Relaxed crystal structures

IrPt (P4/nmm), relaxed in r2SCAN:
{"group": "P4/nmm", "origin": 2, "cell": {"a": 2.744, "c": 7.844}, "sites": [["Ir", "2c", 0.25, 0.25, 0.1151], ["Pt", "2c", 0.25, 0.25, 0.6329]]}

OsIr (P-6m2), relaxed in r2SCAN:
{"group": "P-6m2", "cell": {"a": 2.735, "c": 4.356}, "sites": [["Ir", "1a", 0, 0, 0], ["Os", "1d", "1/3", "2/3", 0.5]]}

OsIr (R-3m), relaxed in r2SCAN:
{"group": "R-3m", "cell": {"a": 2.707, "c": 13.333}, "sites": [["Ir", "3a", 0, 0, 0], ["Os", "3b", 0, 0, 0.5]]}

OsIr (P4/mmm), relaxed in r2SCAN:
{"group": "P4/mmm", "cell": {"a": 2.701, "c": 3.865}, "sites": [["Ir", "1a", 0, 0, 0], ["Os", "1d", 0.5, 0.5, 0.5]]}

OsIr (P4/nmm), relaxed in r2SCAN:
{"group": "P4/nmm", "origin": 2, "cell": {"a": 2.71, "c": 7.691}, "sites": [["Os", "2c", 0.25, 0.25, 0.1236], ["Ir", "2c", 0.25, 0.25, 0.6289]]}

RuIr (P4/nmm), relaxed in r2SCAN:
{"group": "P4/nmm", "origin": 2, "cell": {"a": 2.694, "c": 7.64}, "sites": [["Ru", "2c", 0.25, 0.25, 0.1231], ["Ir", "2c", 0.25, 0.25, 0.6285]]}

OsIr (P4/mmm), relaxed in r2SCAN:
{"group": "P4/mmm", "cell": {"a": 2.71, "c": 11.542}, "sites": [["Os", "1a", 0, 0, 0], ["Os", "2h", 0.5, 0.5, 0.1656], ["Ir", "2g", 0, 0, 0.3311], ["Ir", "1d", 0.5, 0.5, 0.5]]}

OsIr (P-3m1), relaxed in r2SCAN:
{"group": "P-3m1", "cell": {"a": 2.737, "c": 8.716}, "sites": [["Os", "2d", "1/3", "2/3", 0.1205], ["Ir", "2d", "1/3", "2/3", 0.6309]]}
